Relaxed structures from a DFT study of Pt(CH2CHCH2)(CH2CHCH) adsorbed on Si-terminated PtSi(011) (axes b < a < c)

They can include metastable forms and reference structures, such as a clean host or a free molecule. Learned potentials proposed many of the starting structures, and made any amorphous part.

A slab (C6H9Pt49Si48), relaxed in rev-vdW-DF2 with the first 48 atoms held:
112
Lattice="13.2958 0 0 -5.9615 11.8844 0 0 0 25" pbc="T T F"
Si 6.135 1.099 6
Si 12.101 1.52 6
Si 1.321 4.07 6
Si 7.286 4.491 6
Si -3.494 7.041 6
Si 2.472 7.462 6
Si 4.988 10.012 6
Si -2.342 10.433 6
Pt 3.877 0.831 6.859
Pt 8.06 2.352 6.859
Pt -0.938 3.802 6.859
Pt 3.245 5.323 6.859
Pt 7.544 6.773 6.859
Pt -1.569 8.294 6.859
Pt 2.729 9.744 6.859
Pt 6.912 11.265 6.859
Pt 10.164 0.376 7.21
Pt 1.167 1.826 7.21
Pt 5.35 3.347 7.21
Pt 9.648 4.797 7.21
Pt 0.535 6.318 7.21
Pt 4.834 7.768 7.21
Pt -4.279 9.289 7.21
Pt 0.019 10.739 7.21
Si 7.906 0.108 8.069
Si 10.422 2.658 8.069
Si 3.091 3.079 8.069
Si 5.607 5.629 8.069
Si -1.723 6.051 8.069
Si 0.793 8.601 8.069
Si 6.758 9.022 8.069
Si -4.021 11.572 8.069
Si 4.608 0.151 9.099
Si 7.124 2.701 9.099
Si -0.206 3.122 9.099
Si 2.31 5.672 9.099
Si 8.275 6.093 9.099
Si -2.505 8.643 9.099
Si 3.461 9.065 9.099
Si 5.977 11.615 9.099
Pt 0.567 0.984 9.958
Pt 4.866 2.433 9.958
Pt 9.049 3.955 9.958
Pt 0.051 5.405 9.958
Pt 4.234 6.926 9.958
Pt 8.533 8.376 9.958
Pt -0.58 9.897 9.958
Pt 3.719 11.347 9.958
Pt 5.793 9.376 10.243
Pt 6.946 0.475 10.271
Pt 11.183 1.972 10.256
Pt 2.134 3.444 10.266
Pt 6.353 4.94 10.259
Pt -2.676 6.402 10.282
Pt 1.544 7.915 10.273
Pt -3.262 10.882 10.267
Si 2.859 1.301 11.117
Si 8.944 1.651 11.081
Si 4.122 4.617 11.119
Si 6.503 7.245 11.122
Si -0.693 7.584 11.123
Si 1.682 10.218 11.12
Si 7.791 10.544 11.098
Si -1.942 4.264 11.153
Si -0.446 1.237 12.282
Si 5.522 1.653 12.28
Si 8.016 4.23 12.257
Si 0.693 4.612 12.286
Si 3.212 7.171 12.286
Si 9.184 7.602 12.29
Si -1.581 10.154 12.296
Si 4.361 10.561 12.3
Pt 10.521 0.982 12.995
Pt 1.54 2.411 13.037
Pt 5.708 3.969 13.047
Pt 0.888 6.929 13.035
Pt 5.179 8.376 13.043
Pt 9.99 5.405 13.101
Pt -3.913 9.912 13.069
Pt 0.39 11.346 13.106
Pt 3.6 0.455 13.224
Pt 7.818 1.934 13.153
Pt 2.996 4.872 13.192
Pt 7.22 6.388 13.211
Pt -1.817 7.863 13.197
Pt 2.403 9.359 13.213
Pt 6.676 10.813 13.157
Pt -1.225 3.414 13.281
Si 1.308 0.184 14.118
Si 9.705 3.177 14.093
Si 7.48 8.68 14.121
Si 2.667 11.693 14.128
Si 3.819 2.733 14.159
Si -1.011 5.729 14.169
Si 4.932 6.113 14.173
Si 0.126 9.097 14.184
Pt 11.083 2.176 15.617
H 0.498 2.882 15.649
C 0.637 0.071 15.811
C 3.073 11.705 16.008
H -5.274 10.933 16.206
H 3.937 11.047 16.193
H 8.412 1.887 16.407
C -0.133 2.416 16.407
C 9.263 1.209 16.534
H 2.188 11.258 16.499
C 0.046 1.02 16.636
H -0.304 3.036 17.292
C 10.223 1.564 17.508
H -0.321 0.644 17.598
H 10.837 0.782 17.96
H 10.053 2.447 18.128

A slab (C6H9Pt49Si48), relaxed in rev-vdW-DF2 with the first 48 atoms held:
112
Lattice="13.2958 0 0 -5.9615 11.8844 0 0 0 25" pbc="T T F"
Si 6.135 1.099 6
Si 12.101 1.52 6
Si 1.321 4.07 6
Si 7.286 4.491 6
Si -3.494 7.041 6
Si 2.472 7.462 6
Si 4.988 10.012 6
Si -2.342 10.433 6
Pt 3.877 0.831 6.859
Pt 8.06 2.352 6.859
Pt -0.938 3.802 6.859
Pt 3.245 5.323 6.859
Pt 7.544 6.773 6.859
Pt -1.569 8.294 6.859
Pt 2.729 9.744 6.859
Pt 6.912 11.265 6.859
Pt 10.164 0.376 7.21
Pt 1.167 1.826 7.21
Pt 5.35 3.347 7.21
Pt 9.648 4.797 7.21
Pt 0.535 6.318 7.21
Pt 4.834 7.768 7.21
Pt -4.279 9.289 7.21
Pt 0.019 10.739 7.21
Si 7.906 0.108 8.069
Si 10.422 2.658 8.069
Si 3.091 3.079 8.069
Si 5.607 5.629 8.069
Si -1.723 6.051 8.069
Si 0.793 8.601 8.069
Si 6.758 9.022 8.069
Si -4.021 11.572 8.069
Si 4.608 0.151 9.099
Si 7.124 2.701 9.099
Si -0.206 3.122 9.099
Si 2.31 5.672 9.099
Si 8.275 6.093 9.099
Si -2.505 8.643 9.099
Si 3.461 9.065 9.099
Si 5.977 11.615 9.099
Pt 0.567 0.984 9.958
Pt 4.866 2.433 9.958
Pt 9.049 3.955 9.958
Pt 0.051 5.405 9.958
Pt 4.234 6.926 9.958
Pt 8.533 8.376 9.958
Pt -0.58 9.897 9.958
Pt 3.719 11.347 9.958
Pt 6.949 0.474 10.261
Pt 11.164 1.954 10.253
Pt 2.139 3.445 10.252
Pt 6.358 4.937 10.255
Pt -2.688 6.424 10.284
Pt 1.539 7.916 10.263
Pt 5.802 9.381 10.26
Pt -3.254 10.875 10.276
Si 2.858 1.301 11.115
Si 8.933 1.643 11.116
Si -1.957 4.268 11.077
Si 4.126 4.614 11.122
Si 6.513 7.238 11.124
Si -0.702 7.6 11.129
Si 1.69 10.219 11.123
Si 7.809 10.536 11.084
Si -0.44 1.212 12.255
Si 5.503 1.662 12.294
Si 8.038 4.205 12.289
Si 0.701 4.634 12.285
Si 3.209 7.172 12.29
Si 9.198 7.594 12.301
Si -1.622 10.161 12.305
Si 4.35 10.553 12.279
Pt 1.531 2.437 13.003
Pt 5.719 3.965 13.05
Pt 0.868 6.936 13.031
Pt 5.194 8.368 13.023
Pt 0.361 11.367 13.03
Pt 10.56 0.957 13.056
Pt -1.222 3.399 13.134
Pt 10.028 5.382 13.098
Pt -3.94 9.899 13.126
Pt 6.679 10.79 13.134
Pt 3.545 0.453 13.237
Pt 7.836 1.899 13.204
Pt 3.003 4.877 13.198
Pt 7.247 6.373 13.211
Pt -1.807 7.878 13.234
Pt 2.403 9.345 13.206
Si 1.236 0.218 14.119
Si 9.75 3.155 14.101
Si 3.794 2.733 14.159
Si -1.029 5.709 14.167
Si 4.949 6.122 14.159
Si 7.462 8.657 14.159
Si 0.128 9.114 14.163
Si 2.65 11.636 14.175
Pt 11.176 2.164 15.611
C 0.724 0.534 15.936
C -0.444 5.327 15.884
H 6.064 11.466 15.932
H 0.571 5.688 16.089
H 1.174 1.492 16.244
C 12.549 0.48 16.277
H 10.189 4.618 16.349
H -4.723 11.62 16.509
C 10.929 3.947 16.801
C -1.022 4.52 16.819
C 11.986 1.166 17.369
H -0.409 4.269 17.695
H 10.58 3.612 17.785
H 11.11 0.754 17.876
H -0.692 1.841 17.966

A slab (C6H9Pt49Si48), relaxed in rev-vdW-DF2 with the first 48 atoms held:
112
Lattice="13.2958 0 0 -5.9615 11.8844 0 0 0 25" pbc="T T F"
Si 6.135 1.099 6
Si 12.101 1.52 6
Si 1.321 4.07 6
Si 7.286 4.491 6
Si -3.494 7.041 6
Si 2.472 7.462 6
Si 4.988 10.012 6
Si -2.342 10.433 6
Pt 3.877 0.831 6.859
Pt 8.06 2.352 6.859
Pt -0.938 3.802 6.859
Pt 3.245 5.323 6.859
Pt 7.544 6.773 6.859
Pt -1.569 8.294 6.859
Pt 2.729 9.744 6.859
Pt 6.912 11.265 6.859
Pt 10.164 0.376 7.21
Pt 1.167 1.826 7.21
Pt 5.35 3.347 7.21
Pt 9.648 4.797 7.21
Pt 0.535 6.318 7.21
Pt 4.834 7.768 7.21
Pt -4.279 9.289 7.21
Pt 0.019 10.739 7.21
Si 7.906 0.108 8.069
Si 10.422 2.658 8.069
Si 3.091 3.079 8.069
Si 5.607 5.629 8.069
Si -1.723 6.051 8.069
Si 0.793 8.601 8.069
Si 6.758 9.022 8.069
Si -4.021 11.572 8.069
Si 4.608 0.151 9.099
Si 7.124 2.701 9.099
Si -0.206 3.122 9.099
Si 2.31 5.672 9.099
Si 8.275 6.093 9.099
Si -2.505 8.643 9.099
Si 3.461 9.065 9.099
Si 5.977 11.615 9.099
Pt 0.567 0.984 9.958
Pt 4.866 2.433 9.958
Pt 9.049 3.955 9.958
Pt 0.051 5.405 9.958
Pt 4.234 6.926 9.958
Pt 8.533 8.376 9.958
Pt -0.58 9.897 9.958
Pt 3.719 11.347 9.958
Pt -3.271 10.876 10.242
Pt 6.964 0.468 10.255
Pt 11.178 1.965 10.254
Pt 2.121 3.456 10.288
Pt 6.351 4.942 10.268
Pt -2.671 6.412 10.265
Pt 1.556 7.906 10.283
Pt 5.793 9.384 10.258
Si 2.845 1.305 11.077
Si 8.953 1.637 11.12
Si -1.964 4.264 11.127
Si 4.11 4.636 11.129
Si 6.502 7.247 11.123
Si -0.671 7.567 11.117
Si 1.735 10.202 11.123
Si 7.773 10.56 11.09
Si -1.596 10.119 12.241
Si -0.425 1.22 12.325
Si 5.53 1.693 12.251
Si 8.047 4.207 12.283
Si 0.729 4.614 12.308
Si 3.178 7.191 12.311
Si 9.174 7.559 12.277
Si 4.332 10.56 12.319
Pt 0.396 11.418 12.926
Pt 5.706 3.962 13.044
Pt 10.032 5.396 13.031
Pt 5.17 8.389 13.034
Pt -3.945 9.873 12.988
Pt 3.59 0.412 13.138
Pt 10.539 0.982 13.051
Pt 1.555 2.391 13.115
Pt 0.855 6.915 13.109
Pt 7.852 1.936 13.196
Pt -1.22 3.394 13.214
Pt 3.014 4.894 13.238
Pt 7.218 6.36 13.202
Pt -1.807 7.845 13.168
Pt 6.686 10.814 13.195
Pt 2.347 9.356 13.261
Si 1.364 0.11 14.14
Si 3.814 2.717 14.125
Si 7.46 8.651 14.135
Si 9.792 3.15 14.174
Si -1.016 5.692 14.164
Si 4.94 6.137 14.159
Si 0.002 9.231 14.242
Si 2.618 11.644 14.178
Pt -0.929 11.12 15.357
H -3.006 9.563 15.609
H 6.319 1.672 15.673
C 1.441 0.083 15.998
C 4.262 2.392 15.953
C 5.371 1.403 16.151
H 4.565 3.375 16.361
C -2.623 10.263 16.361
H 0.749 0.747 16.531
H 3.341 2.075 16.468
C -3.61 11.286 16.752
C 5.406 0.424 17.153
H -2.239 9.717 17.232
H 6.373 0.044 17.497
H -3.624 11.516 17.827
H 4.589 0.35 17.874

A slab (C6H9Pt49Si48), relaxed in rev-vdW-DF2 with the first 48 atoms held:
112
Lattice="13.2958 0 0 -5.9615 11.8844 0 0 0 25" pbc="T T F"
Si 6.135 1.099 6
Si 12.101 1.52 6
Si 1.321 4.07 6
Si 7.286 4.491 6
Si -3.494 7.041 6
Si 2.472 7.462 6
Si 4.988 10.012 6
Si -2.342 10.433 6
Pt 3.877 0.831 6.859
Pt 8.06 2.352 6.859
Pt -0.938 3.802 6.859
Pt 3.245 5.323 6.859
Pt 7.544 6.773 6.859
Pt -1.569 8.294 6.859
Pt 2.729 9.744 6.859
Pt 6.912 11.265 6.859
Pt 10.164 0.376 7.21
Pt 1.167 1.826 7.21
Pt 5.35 3.347 7.21
Pt 9.648 4.797 7.21
Pt 0.535 6.318 7.21
Pt 4.834 7.768 7.21
Pt -4.279 9.289 7.21
Pt 0.019 10.739 7.21
Si 7.906 0.108 8.069
Si 10.422 2.658 8.069
Si 3.091 3.079 8.069
Si 5.607 5.629 8.069
Si -1.723 6.051 8.069
Si 0.793 8.601 8.069
Si 6.758 9.022 8.069
Si -4.021 11.572 8.069
Si 4.608 0.151 9.099
Si 7.124 2.701 9.099
Si -0.206 3.122 9.099
Si 2.31 5.672 9.099
Si 8.275 6.093 9.099
Si -2.505 8.643 9.099
Si 3.461 9.065 9.099
Si 5.977 11.615 9.099
Pt 0.567 0.984 9.958
Pt 4.866 2.433 9.958
Pt 9.049 3.955 9.958
Pt 0.051 5.405 9.958
Pt 4.234 6.926 9.958
Pt 8.533 8.376 9.958
Pt -0.58 9.897 9.958
Pt 3.719 11.347 9.958
Pt 5.812 9.393 10.234
Pt 6.954 0.483 10.261
Pt 11.165 1.967 10.286
Pt 2.131 3.442 10.259
Pt 6.359 4.93 10.282
Pt -2.683 6.412 10.259
Pt 1.545 7.9 10.254
Pt -3.265 10.882 10.257
Si 2.842 1.304 11.124
Si 8.932 1.651 11.145
Si -1.984 4.274 11.124
Si 4.122 4.605 11.124
Si 6.533 7.235 11.096
Si -0.69 7.575 11.092
Si 1.715 10.209 11.096
Si 7.798 10.561 11.102
Si -0.465 1.234 12.294
Si 5.518 1.697 12.304
Si 7.992 4.202 12.307
Si 0.669 4.63 12.29
Si 3.165 7.183 12.285
Si 9.165 7.606 12.278
Si -1.599 10.166 12.285
Si 4.363 10.58 12.272
Pt 5.195 8.365 12.896
Pt 1.513 2.45 13.024
Pt 9.977 5.414 13.03
Pt -3.905 9.916 13.049
Pt 0.385 11.364 12.987
Pt 10.508 0.961 13.127
Pt 5.667 4.001 13.144
Pt 0.841 6.934 13.091
Pt 3.562 0.454 13.219
Pt 7.826 1.92 13.241
Pt -1.282 3.394 13.208
Pt 2.978 4.91 13.188
Pt 7.226 6.403 13.23
Pt -1.826 7.847 13.155
Pt 2.399 9.359 13.214
Pt 6.686 10.817 13.171
Si 3.773 2.754 14.136
Si 4.923 6.237 14.148
Si 7.495 8.675 14.135
Si 0.109 9.125 14.086
Si 1.279 0.187 14.174
Si 9.745 3.175 14.187
Si -1.054 5.69 14.153
Si 2.643 11.627 14.196
H 5.054 9.246 15.177
C 4.358 6.602 15.872
C -0.331 9.496 15.918
H -1.424 9.667 15.935
H 0.132 11.643 15.881
Pt 2.647 10.217 16.034
C 4.478 9.161 16.1
H 4.077 5.7 16.432
C 0.406 10.71 16.382
C 4.208 7.795 16.538
H -0.111 8.606 16.529
H 4.937 9.776 16.898
C 1.201 10.794 17.527
H 3.85 7.71 17.575
H 1.458 11.772 17.941
H 1.237 9.951 18.229

A slab (C6H9Pt49Si48), relaxed in rev-vdW-DF2 with the first 48 atoms held:
112
Lattice="13.2958 0 0 -5.9615 11.8844 0 0 0 25" pbc="T T F"
Si 6.135 1.099 6
Si 12.101 1.52 6
Si 1.321 4.07 6
Si 7.286 4.491 6
Si -3.494 7.041 6
Si 2.472 7.462 6
Si 4.988 10.012 6
Si -2.342 10.433 6
Pt 3.877 0.831 6.859
Pt 8.06 2.352 6.859
Pt -0.938 3.802 6.859
Pt 3.245 5.323 6.859
Pt 7.544 6.773 6.859
Pt -1.569 8.294 6.859
Pt 2.729 9.744 6.859
Pt 6.912 11.265 6.859
Pt 10.164 0.376 7.21
Pt 1.167 1.826 7.21
Pt 5.35 3.347 7.21
Pt 9.648 4.797 7.21
Pt 0.535 6.318 7.21
Pt 4.834 7.768 7.21
Pt -4.279 9.289 7.21
Pt 0.019 10.739 7.21
Si 7.906 0.108 8.069
Si 10.422 2.658 8.069
Si 3.091 3.079 8.069
Si 5.607 5.629 8.069
Si -1.723 6.051 8.069
Si 0.793 8.601 8.069
Si 6.758 9.022 8.069
Si -4.021 11.572 8.069
Si 4.608 0.151 9.099
Si 7.124 2.701 9.099
Si -0.206 3.122 9.099
Si 2.31 5.672 9.099
Si 8.275 6.093 9.099
Si -2.505 8.643 9.099
Si 3.461 9.065 9.099
Si 5.977 11.615 9.099
Pt 0.567 0.984 9.958
Pt 4.866 2.433 9.958
Pt 9.049 3.955 9.958
Pt 0.051 5.405 9.958
Pt 4.234 6.926 9.958
Pt 8.533 8.376 9.958
Pt -0.58 9.897 9.958
Pt 3.719 11.347 9.958
Pt 6.95 0.473 10.263
Pt 11.169 1.968 10.252
Pt 2.131 3.442 10.28
Pt 6.359 4.944 10.266
Pt -2.685 6.409 10.254
Pt 1.545 7.907 10.271
Pt 5.794 9.375 10.258
Pt -3.255 10.88 10.252
Si 7.775 10.582 11.028
Si 2.853 1.306 11.118
Si 8.939 1.645 11.117
Si -1.966 4.266 11.124
Si 4.128 4.611 11.129
Si 6.511 7.236 11.121
Si -0.692 7.564 11.133
Si 1.705 10.212 11.109
Si -0.438 1.241 12.295
Si 5.545 1.673 12.289
Si 8.057 4.208 12.297
Si 0.732 4.606 12.297
Si 3.223 7.155 12.294
Si 9.231 7.567 12.294
Si -1.553 10.128 12.286
Si 4.348 10.563 12.257
Pt -3.895 9.918 12.907
Pt 10.536 0.989 13.035
Pt 5.748 3.988 13.045
Pt 10.035 5.395 13.043
Pt 0.403 11.338 13.04
Pt 1.54 2.387 13.11
Pt 0.918 6.926 13.094
Pt 5.19 8.352 13.061
Pt 6.644 10.819 13.087
Pt 3.61 0.448 13.197
Pt 7.833 1.9 13.199
Pt -1.231 3.401 13.218
Pt 3.016 4.856 13.216
Pt 7.263 6.426 13.239
Pt 2.45 9.353 13.209
Pt -1.754 7.845 13.277
Si 1.307 0.069 14.06
Si -0.954 5.67 14.148
Si 7.486 8.76 14.09
Si 3.844 2.722 14.178
Si 9.776 3.127 14.176
Si 4.958 6.12 14.15
Si 0.198 9.11 14.155
Si 2.681 11.635 14.162
Pt -3.182 8.933 15.421
C 7.942 9.02 15.866
C -4.864 11.642 15.926
C -0.135 9.297 16.022
H 0.124 0.184 16.239
H -0.355 10.36 16.216
H -1.107 7.341 16.303
C -1.29 8.414 16.421
C -4.803 10.202 16.409
H 1.873 0.34 16.452
H 7.734 8.213 16.579
H 0.785 9.036 16.577
C -2.291 8.792 17.348
H -4.634 10.159 17.492
H -2.248 9.783 17.812
H -2.803 8.023 17.934
